Relaxed structures: I41/amd Sn(101) on P4/mmm TiAl(101)

3 cells of Sn(101) on 4 of TiAl(101), with [010] along [010]; the film is strained by −1.0% and −3.8% in the plane and +2.9% along its normal. The learned potential PET-MAD placed the film on the substrate, for up to three pairs of terminations. DFT then relaxed up to 6 Å on each side of the interface, with the rest of the substrate held and the rest of the film rigid, and the same atoms of each slab alone.

The interface (Al20Sn30Ti20), relaxed in r2SCAN+rVV10:
70
Lattice="-5.6124 0 0 -2.8062 -9.873 0 0 0 38.4" pbc="T T F"
Al -7.017 -8.821 7.301
Al -4.211 -8.821 7.301
Al -4.211 -3.885 7.301
Al -1.405 -3.885 7.301
Ti -5.614 -6.367 7.423
Ti -2.808 -6.367 7.423
Ti -5.614 -1.431 7.423
Ti -2.808 -1.431 7.423
Ti -5.614 -9.717 9.703
Ti -2.807 -9.717 9.703
Al -7.015 -7.248 9.679
Al -4.208 -7.248 9.679
Ti -5.614 -4.78 9.703
Ti -2.807 -4.78 9.703
Al -4.208 -2.311 9.679
Al -1.402 -2.311 9.679
Ti -5.612 -8.127 11.992
Ti -2.806 -8.127 11.992
Al -7.016 -5.659 11.992
Al -4.209 -5.659 11.992
Ti -5.612 -3.19 11.992
Ti -2.806 -3.19 11.992
Al -4.209 -0.722 11.992
Al -1.403 -0.722 11.992
Al -4.213 -9.012 14.244
Al -7.019 -9.002 14.258
Ti -5.621 -6.563 14.341
Ti -2.803 -6.564 14.338
Ti -5.611 -1.628 14.268
Ti -2.812 -1.63 14.271
Al -4.212 -4.106 14.362
Al -1.406 -4.099 14.371
Ti -5.617 -9.862 16.488
Ti -2.816 -9.862 16.487
Al -4.214 -7.466 16.511
Al -4.217 -2.449 16.515
Al -1.407 -2.425 16.515
Al -7.021 -7.452 16.622
Ti -5.613 -4.959 16.805
Ti -2.82 -4.962 16.791
Sn -4.216 -9.444 19.028
Sn -4.214 -0.29 18.969
Sn -4.216 -6.463 19.1
Sn -1.413 -3.397 19.074
Sn -4.216 -3.302 19.246
Sn -7.022 -6.269 19.29
Sn -1.411 -1.552 21.548
Sn -7.02 -8.345 21.569
Sn -4.213 -5.029 21.751
Sn -1.408 -4.455 22.478
Sn -4.212 -7.869 22.569
Sn -4.216 -1.244 22.604
Sn -7.044 -6.858 24.486
Sn -4.238 -3.567 24.486
Sn -1.432 -0.276 24.486
Sn -7.044 -9.678 25.404
Sn -4.238 -6.387 25.404
Sn -1.431 -3.096 25.404
Sn -4.237 -8.671 27.306
Sn -7.043 -5.38 27.306
Sn -4.237 -2.089 27.306
Sn -7.042 -8.189 28.364
Sn -4.236 -4.898 28.364
Sn -1.43 -1.607 28.364
Sn -4.241 -7.376 30.146
Sn -1.435 -4.085 30.146
Sn -4.241 -0.794 30.146
Sn -7.048 -6.881 31.15
Sn -4.242 -3.59 31.15
Sn -1.436 -0.299 31.15

The strained slab of I41/amd Sn(101) alone (Sn30), relaxed in r2SCAN+rVV10:
30
Lattice="-5.6124 0 0 -2.8062 -9.873 0 0 0 25.6" pbc="T T F"
Sn -6.99 -9.617 6.575
Sn -4.182 -6.33 6.573
Sn -1.377 -3.04 6.574
Sn -4.182 -9.148 7.588
Sn -6.987 -5.859 7.587
Sn -4.181 -2.565 7.586
Sn -4.19 -5.022 9.347
Sn -1.385 -1.732 9.348
Sn -6.998 -8.313 9.351
Sn -4.199 -7.834 10.412
Sn -1.391 -4.544 10.411
Sn -4.198 -1.253 10.411
Sn -7.017 -6.856 12.346
Sn -4.211 -3.566 12.346
Sn -1.404 -0.275 12.346
Sn -7.016 -9.677 13.264
Sn -4.21 -6.386 13.264
Sn -1.404 -3.095 13.264
Sn -4.21 -8.67 15.166
Sn -7.016 -5.379 15.166
Sn -4.21 -2.088 15.166
Sn -7.015 -8.188 16.223
Sn -4.209 -4.897 16.223
Sn -1.403 -1.606 16.223
Sn -4.213 -7.375 18.006
Sn -1.407 -4.084 18.006
Sn -4.213 -0.793 18.006
Sn -7.021 -6.88 19.009
Sn -4.215 -3.589 19.009
Sn -1.408 -0.298 19.009
